Relaxed surfaces of Sc2Hf2Fe5Co3 (P-6m2)

Miller indices refer to the conventional cell with roughly a = 4.9 Å, c = 8.1 Å. A slab's termination, or an adsorbate's site, needn't be the most stable one. Unless it was free, the lattice is the bulk crystal's, which may come from another functional.

A (10-10) slab (9 Co, 15 Fe, 6 Hf and 6 Sc atoms, net moment 41.5 μB), relaxed in r2SCAN with the first 12 atoms held:
36
Lattice="4.974 0 0 0 7.9902 0 0 0 26.5224" pbc="T T F"
Hf 2.487 2.469 11.81
Fe 0 3.995 11.808
Hf 2.487 5.522 11.81
Co 1.272 0 12.512
Co 3.702 0 12.512
Fe 0 1.932 13.246
Fe 0 6.058 13.246
Fe 1.246 3.995 13.965
Fe 3.728 3.995 13.965
Co 0 0 14.715
Sc 2.487 1.482 14.682
Sc 2.487 6.508 14.682
Fe 2.487 3.995 7.528
Hf 0 2.417 7.568
Hf 0 5.573 7.568
Co 1.216 0 8.288
Co 3.758 0 8.288
Fe 2.487 1.938 8.912
Fe 2.487 6.052 8.912
Fe 1.223 3.995 9.635
Fe 3.751 3.995 9.635
Sc 0 1.482 10.393
Sc 0 6.508 10.393
Co 2.487 0 10.476
Hf 0 2.453 16.139
Fe 2.487 3.995 16.098
Hf 0 5.537 16.139
Co 1.183 0 16.854
Co 3.791 0 16.854
Fe 2.487 1.941 17.565
Fe 2.487 6.049 17.565
Fe 1.215 3.995 18.187
Fe 3.759 3.995 18.187
Co 2.487 0 18.889
Sc 0 1.595 19.097
Sc 0 6.396 19.097

A (0001) slab (6 Co, 10 Fe, 4 Hf and 4 Sc atoms, net moment 26.9 μB), relaxed in r2SCAN with the first 8 atoms held:
24
Lattice="4.974 0 0 -2.487 4.3076 0 0 0 29.4986" pbc="T T F"
Hf 2.487 1.436 13.022
Fe 0 0 13.558
Sc 0 2.872 14.008
Co 1.272 0.734 15.49
Co 3.702 0.734 15.49
Co 2.487 2.839 15.49
Sc 0 2.872 16.972
Fe 0 0 17.422
Co 1.282 0.74 7.619
Co 3.692 0.74 7.619
Co 2.487 2.827 7.619
Sc 0 2.872 8.813
Fe 0 0 9.457
Hf 2.487 1.436 9.962
Fe 0 1.445 11.493
Fe -1.235 3.585 11.493
Fe 1.235 3.585 11.493
Hf 2.487 1.436 17.93
Fe 0 1.446 19.496
Fe -1.235 3.585 19.496
Fe 1.235 3.585 19.496
Hf 2.487 1.436 20.909
Fe 0 0 21.507
Sc 0 2.872 22.046

A (10-12) slab (12 Co, 20 Fe, 8 Hf and 8 Sc atoms, net moment 53.4 μB), relaxed in r2SCAN with the first 18 atoms held:
48
Lattice="4.974 0 0 0 11.7502 0 0 0 26.464" pbc="T T F"
Hf 0 5.006 11.12
Co 2.487 1.198 11.285
Fe 2.487 3.589 11.703
Fe 0 9.553 11.799
Fe 2.487 6.046 12.237
Sc 0 2.23 12.349
Co 1.272 11.405 12.716
Co 3.702 11.405 12.716
Sc 2.487 8.806 13.106
Hf 0 7.083 13.358
Fe 1.241 4.464 13.705
Fe 3.733 4.464 13.705
Hf 2.487 1.848 14.049
Co 0 9.79 14.214
Fe 0 0.43 14.632
Fe 2.487 6.395 14.728
Fe 0 2.888 15.167
Sc 2.487 10.822 15.278
Hf 0 1.647 7.689
Fe 1.243 10.828 7.962
Fe 3.731 10.828 7.962
Hf 2.487 8.22 8.227
Co 0 4.311 8.56
Fe 0 6.732 8.816
Fe 2.487 0.954 8.882
Sc 2.487 5.251 9.253
Fe 0 9.195 9.31
Co 1.234 2.791 9.783
Co 3.74 2.791 9.783
Sc 0 0.216 10.223
Hf 2.487 10.24 10.445
Fe 1.26 7.61 10.744
Fe 3.714 7.61 10.744
Co 1.202 8.246 15.706
Co 3.772 8.246 15.706
Sc 0 5.671 16.038
Hf 2.487 3.926 16.248
Fe 1.261 1.293 16.648
Fe 3.713 1.293 16.648
Hf 0 10.468 16.984
Co 2.487 6.647 17.203
Fe 2.487 9.063 17.525
Fe 0 3.173 17.611
Fe 2.487 11.45 18.013
Co 1.224 5.051 18.319
Co 3.75 5.051 18.319
Sc 0 7.617 18.368
Sc 2.487 2.623 18.925

A (10-11) slab (9 Co, 15 Fe, 6 Hf and 6 Sc atoms, net moment 41.7 μB), relaxed in r2SCAN with the first 12 atoms held:
36
Lattice="4.974 0 0 2.487 9.0774 0 0 0 25.7644" pbc="T T F"
Sc 2.487 7.656 11.292
Fe 1.241 1.131 11.854
Fe 3.733 1.131 11.854
Fe 2.487 3.289 12.2
Co 3.759 5.338 12.47
Co 6.189 5.338 12.47
Hf 4.974 7.843 13.024
Fe 4.974 0.111 13.746
Sc 4.974 3.003 13.677
Fe 2.487 6.689 14.033
Co 2.487 4.292 14.409
Hf 2.487 1.453 14.473
Sc 2.487 0.458 7.517
Fe 1.208 3.082 8.154
Fe 3.767 3.082 8.154
Fe 4.974 5.384 8.407
Co 3.675 7.476 8.71
Co 6.273 7.476 8.71
Hf 4.974 0.806 9.289
Sc 2.487 5.094 9.699
Fe 2.487 2.151 9.95
Fe 4.974 8.723 10.253
Co 4.974 6.315 10.588
Hf 4.974 3.536 10.67
Sc 4.974 5.591 15.098
Fe 3.733 8.166 15.645
Fe 6.215 8.166 15.645
Fe 4.974 1.25 15.971
Co 1.268 3.321 16.296
Co 3.706 3.321 16.296
Hf 2.487 5.727 16.825
Sc 2.487 1.147 17.51
Fe 4.974 7.124 17.453
Fe 4.974 4.684 17.823
Co 4.974 2.131 18.073
Hf 2.487 8.473 18.077

A (10-13) slab (15 Co, 25 Fe, 10 Hf and 10 Sc atoms, net moment 68 μB), relaxed in r2SCAN with the first 21 atoms held:
60
Lattice="4.974 0 0 2.487 15.1936 0 0 0 26.1767" pbc="T T F"
Sc 2.487 11.088 11.008
Fe 4.974 14.854 11.635
Fe 4.974 3.186 11.881
Co 2.487 6.617 12.031
Hf 4.974 10.385 12.603
Fe 3.728 13.019 12.769
Fe 6.22 13.019 12.769
Hf 4.974 0.461 12.934
Fe 2.487 8.882 12.901
Sc 2.487 2.201 13.019
Co 1.272 4.827 13.138
Co 3.702 4.827 13.138
Sc 4.974 7.424 13.274
Fe 2.487 11.19 13.9
Fe 4.974 14.716 14.146
Co 4.974 2.953 14.296
Hf 2.487 6.721 14.868
Fe 3.733 9.355 15.035
Fe 6.215 9.355 15.035
Fe 4.974 5.218 15.167
Hf 4.974 11.991 15.2
Co 2.487 13.788 7.785
Hf 2.487 2.54 8.129
Sc 2.487 9.767 8.325
Fe 4.974 0.99 8.414
Fe 1.25 5.143 8.371
Fe 3.724 5.143 8.371
Hf 4.974 7.747 8.56
Sc 4.974 14.643 8.617
Co 3.752 12.079 8.702
Co 6.196 12.079 8.702
Fe 4.974 3.304 9.367
Fe 2.487 6.889 9.571
Co 4.974 10.257 9.635
Hf 2.487 14.069 10.342
Fe 1.257 1.482 10.479
Fe 3.717 1.482 10.479
Hf 2.487 4.124 10.683
Fe 4.974 12.563 10.695
Sc 4.974 5.855 10.794
Co 3.746 8.512 10.836
Co 6.202 8.512 10.836
Sc 2.487 13.742 15.299
Co 1.202 1.143 15.459
Co 3.772 1.143 15.459
Sc 2.487 3.749 15.512
Fe 4.974 7.548 16.169
Fe 2.487 10.981 16.416
Co 4.974 14.503 16.623
Hf 4.974 3.075 17.118
Fe 1.258 5.689 17.243
Fe 3.716 5.689 17.243
Fe 2.487 1.62 17.415
Hf 2.487 8.28 17.432
Co 3.716 12.749 17.432
Co 6.232 12.749 17.432
Sc 4.974 10.197 17.682
Sc 4.974 0.027 17.956
Fe 2.487 3.854 18.292
Fe 4.974 7.414 18.531

A (11-22) slab (15 Co, 25 Fe, 10 Hf and 10 Sc atoms, net moment 69 μB), relaxed in r2SCAN with the first 22 atoms held:
60
Lattice="8.6153 0 0 0 9.4119 0 0 0 24.7736" pbc="T T F"
Co 5.042 6.141 10.643
Fe 0 8.423 10.632
Fe 3.588 1.419 10.669
Fe 7.896 1.421 10.665
Fe 4.308 3.829 10.702
Co 0.734 6.111 10.691
Sc 7.179 4.211 10.94
Hf 5.744 8.879 10.916
Fe 1.438 0.763 11.723
Co 2.839 5.469 11.723
Hf 5.744 2.059 12.529
Sc 7.179 6.727 12.506
Fe 4.308 7.109 12.744
Fe 3.588 0.107 12.776
Fe 7.896 0.105 12.78
Fe 0 2.515 12.813
Co 0.734 4.827 12.754
Co 5.042 4.797 12.802
Hf 1.436 7.565 13.027
Sc 2.872 2.897 13.051
Co 7.147 4.155 13.834
Fe 5.746 8.861 13.834
Fe 1.405 3.329 7.645
Co 2.916 8.018 7.817
Sc 7.111 9.256 8.156
Hf 5.809 4.761 8.374
Fe 4.295 0.335 8.589
Fe 7.924 2.75 8.623
Fe 3.572 2.787 8.607
Co 5.049 7.437 8.633
Co 0.707 7.54 8.567
Fe 0.012 5.104 8.652
Sc 2.828 5.527 8.715
Hf 1.447 0.803 8.821
Co 7.16 6.803 9.541
Fe 5.745 2.083 9.626
Hf 1.446 3.4 10.44
Sc 2.861 8.022 10.396
Hf 1.446 0.759 14.642
Sc 2.886 5.407 14.601
Fe 4.307 1.191 14.931
Co 0.707 3.51 14.919
Co 5.082 3.517 14.885
Fe 0.001 5.795 14.886
Fe 3.603 8.208 14.917
Fe 7.889 8.229 14.889
Sc 7.176 1.617 15.14
Hf 5.768 6.224 15.125
Co 2.866 2.859 15.968
Fe 1.464 7.56 15.968
Hf 5.772 8.851 16.693
Co 0.76 2.261 16.831
Co 5.134 2.119 16.897
Sc 7.17 4.083 16.925
Fe 4.287 4.455 16.917
Fe 3.638 6.874 16.904
Fe 7.918 6.885 16.941
Fe 0.035 9.349 16.918
Hf 1.497 4.954 17.171
Sc 2.876 0.378 17.325

A (20-21) slab (15 Co, 25 Fe, 10 Hf and 10 Sc atoms, net moment 69.6 μB), relaxed in r2SCAN with the first 23 atoms held:
60
Lattice="4.974 0 0 2.487 16.5508 0 0 0 25.063" pbc="T T F"
Fe 2.487 8.459 10.826
Sc 4.974 4.789 11.324
Hf 2.487 0.515 11.659
Co 2.487 6.211 11.742
Co 3.759 14.5 11.694
Co 6.189 14.5 11.694
Fe 2.487 12.443 11.9
Fe 4.974 1.99 12.054
Sc 4.974 7.651 12.096
Fe 3.733 10.264 12.058
Fe 6.215 10.264 12.058
Hf 2.487 3.463 12.454
Fe 2.487 16.174 12.906
Sc 4.974 12.504 13.404
Hf 2.487 8.23 13.739
Co 1.272 5.664 13.774
Co 3.702 5.664 13.774
Co 2.487 13.926 13.821
Fe 4.974 3.607 13.98
Fe 1.246 1.428 14.137
Fe 3.728 1.428 14.137
Fe 4.974 9.704 14.134
Sc 4.974 15.366 14.175
Hf 4.974 1.633 7.58
Fe 4.974 13.511 7.739
Co 3.669 15.673 7.74
Co 6.279 15.673 7.74
Fe 2.487 3.118 7.937
Co 4.974 7.431 7.851
Sc 2.487 8.628 7.882
Fe 3.759 11.306 8.012
Fe 6.189 11.306 8.012
Hf 4.974 4.622 8.332
Fe 2.487 0.782 8.76
Sc 2.487 13.582 9.114
Co 1.24 6.764 9.617
Co 3.734 6.764 9.617
Hf 4.974 9.335 9.608
Co 4.974 15.018 9.663
Fe 2.487 4.722 9.804
Fe 1.22 2.56 9.969
Fe 3.754 2.56 9.969
Fe 2.487 10.795 9.963
Sc 2.487 16.467 10.038
Hf 4.974 12.301 10.368
Hf 2.487 11.204 14.518
Fe 4.974 7.337 15.033
Sc 2.487 3.718 15.445
Co 4.974 5.062 15.832
Hf 2.487 15.857 15.831
Co 3.731 13.406 15.856
Co 6.217 13.406 15.856
Fe 4.974 11.379 15.986
Fe 2.487 0.813 16.149
Fe 3.695 9.222 16.151
Fe 6.253 9.222 16.151
Sc 2.487 6.674 16.427
Hf 4.974 2.295 16.453
Fe 4.974 15.029 16.993
Sc 2.487 11.763 17.441

A (20-23) slab (21 Co, 35 Fe, 14 Hf and 14 Sc atoms, net moment 96.6 μB), relaxed in r2SCAN with the first 32 atoms held:
84
Lattice="4.974 0 0 2.487 20.5518 0 0 0 26.5344" pbc="T T F"
Hf 4.974 2.488 11.157
Co 4.974 5.289 11.618
Co 3.759 15.596 11.58
Co 6.189 15.596 11.58
Fe 4.974 7.715 11.691
Fe 4.974 10.224 11.87
Fe 3.728 20.497 11.873
Fe 6.22 20.497 11.873
Sc 4.974 13.079 12.335
Sc 2.487 6.462 12.524
Fe 2.487 2.002 12.611
Hf 4.974 17.957 12.586
Hf 2.487 11.409 12.831
Co 1.215 3.966 13.254
Co 3.759 3.966 13.254
Co 2.487 14.211 13.293
Fe 2.487 16.637 13.365
Fe 1.246 8.867 13.547
Fe 3.728 8.867 13.547
Fe 2.487 19.145 13.544
Sc 4.974 1.449 14.01
Sc 4.974 15.384 14.199
Hf 4.974 6.327 14.261
Fe 4.974 10.924 14.285
Hf 4.974 20.331 14.506
Co 3.702 12.888 14.929
Co 6.246 12.888 14.929
Co 2.487 2.581 14.967
Fe 2.487 5.006 15.04
Fe 2.487 7.515 15.219
Fe 3.733 17.789 15.222
Fe 6.215 17.789 15.222
Sc 2.487 0.158 7.492
Fe 4.974 16.519 7.664
Hf 4.974 11.737 7.763
Hf 2.487 5.144 7.954
Co 3.671 18.424 8.279
Co 6.277 18.424 8.279
Fe 2.487 10.392 8.43
Co 2.487 7.924 8.474
Fe 1.257 2.666 8.583
Fe 3.717 2.666 8.583
Fe 2.487 12.926 8.553
Sc 2.487 15.867 8.831
Sc 4.974 8.96 9.043
Fe 4.974 4.661 9.246
Hf 4.974 0.125 9.288
Hf 4.974 14.168 9.528
Co 1.252 6.616 9.899
Co 3.722 6.616 9.899
Co 4.974 16.918 9.913
Fe 4.974 19.352 10.022
Fe 2.487 1.299 10.184
Fe 3.755 11.544 10.182
Fe 6.193 11.544 10.182
Sc 2.487 4.161 10.697
Hf 2.487 9.02 10.898
Fe 2.487 13.641 10.899
Sc 2.487 18.078 10.859
Sc 2.487 10.419 15.695
Sc 4.974 3.728 15.859
Hf 2.487 15.208 15.926
Fe 2.487 19.869 15.958
Hf 4.974 8.693 16.134
Co 1.276 1.295 16.627
Co 3.698 1.295 16.627
Co 4.974 11.508 16.663
Fe 4.974 13.946 16.747
Fe 1.226 6.127 16.905
Fe 3.748 6.127 16.905
Fe 4.974 16.495 16.905
Sc 4.974 19.491 17.448
Hf 2.487 3.59 17.635
Fe 2.487 8.14 17.583
Hf 2.487 17.653 17.73
Sc 2.487 12.666 17.795
Co 1.259 10.077 18.029
Co 3.715 10.077 18.029
Co 2.487 20.39 18.196
Fe 4.974 2.346 18.332
Fe 3.665 15.189 18.445
Fe 6.283 15.189 18.445
Fe 4.974 4.707 18.469
Sc 4.974 7.778 18.968
